Relaxed structures: F-43m GaP(110) on P63/mmc BN(0001)

4 cells of GaP(110) on 15 of BN(0001), with [1-10] along [11-20]; the film is strained by −0.3% and −2.3% in the plane and +0.6% along its normal. The learned potential PET-MAD placed the film on the substrate, for up to three pairs of terminations. DFT then relaxed up to 6 Å on each side of the interface, with the rest of the substrate held and the rest of the film rigid, and the same atoms of each slab alone.

The strained slab of F-43m GaP(110) alone (40 Ga and 40 P atoms), relaxed in r2SCAN+rVV10:
80
Lattice="-7.5069 0 0 3.7534 -10.8352 0 0 0 32" pbc="T T F"
P -3.059 -8.707 7.077
P 0.694 -8.707 7.077
P -3.059 -3.289 7.077
P 0.695 -3.289 7.077
Ga -1.182 -7.551 7.708
Ga 2.571 -7.551 7.708
Ga -4.935 -2.133 7.708
Ga -1.182 -2.133 7.708
Ga -3.057 -9.862 9.148
Ga 0.696 -9.862 9.149
Ga -3.058 -4.444 9.148
Ga 0.696 -4.444 9.148
P -4.934 -5.828 9.248
P -1.181 -5.828 9.248
P -4.934 -0.41 9.248
P -1.181 -0.41 9.248
P -3.057 -8.562 11.143
P 0.697 -8.562 11.144
P -3.057 -3.145 11.144
P 0.697 -3.145 11.143
Ga -4.934 -7.177 11.187
Ga -1.18 -7.177 11.187
Ga -4.934 -1.759 11.187
Ga -1.18 -1.759 11.187
Ga -3.056 -9.873 13.1
Ga 0.697 -9.873 13.1
P -4.933 -5.832 13.099
P -1.179 -5.832 13.099
Ga -3.056 -4.455 13.1
Ga 0.697 -4.455 13.1
P -4.933 -0.414 13.099
P -1.179 -0.414 13.099
P -3.056 -8.541 15.033
P 0.697 -8.541 15.033
Ga -4.933 -7.164 15.033
Ga -1.179 -7.164 15.033
P -3.056 -3.123 15.033
P 0.697 -3.123 15.033
Ga -4.933 -1.746 15.033
Ga -1.179 -1.746 15.033
Ga -3.056 -9.873 16.966
Ga 0.697 -9.873 16.966
P -4.933 -5.832 16.966
P -1.179 -5.832 16.966
Ga -3.056 -4.455 16.966
Ga 0.697 -4.455 16.966
P -4.933 -0.414 16.966
P -1.179 -0.414 16.966
P -3.056 -8.541 18.899
P 0.697 -8.541 18.899
Ga -4.933 -7.164 18.899
Ga -1.179 -7.164 18.899
P -3.056 -3.123 18.899
P 0.697 -3.123 18.899
Ga -4.933 -1.746 18.899
Ga -1.179 -1.746 18.899
Ga -3.056 -9.889 20.804
Ga 0.698 -9.889 20.804
P -4.934 -5.855 20.846
P -1.181 -5.855 20.846
Ga -3.056 -4.472 20.804
Ga 0.698 -4.472 20.804
P -4.934 -0.437 20.846
P -1.181 -0.437 20.846
P -3.058 -8.539 22.736
P 0.696 -8.539 22.736
P -3.058 -3.121 22.736
P 0.696 -3.121 22.736
Ga -4.933 -7.16 22.839
Ga -1.179 -7.16 22.839
Ga -4.933 -1.742 22.839
Ga -1.179 -1.742 22.839
Ga -3.061 -10.252 24.289
Ga 0.693 -10.252 24.289
Ga -3.061 -4.834 24.289
Ga 0.693 -4.834 24.289
P -4.938 -5.992 24.91
P -1.184 -5.992 24.91
P -4.938 -0.575 24.91
P -1.184 -0.575 24.91
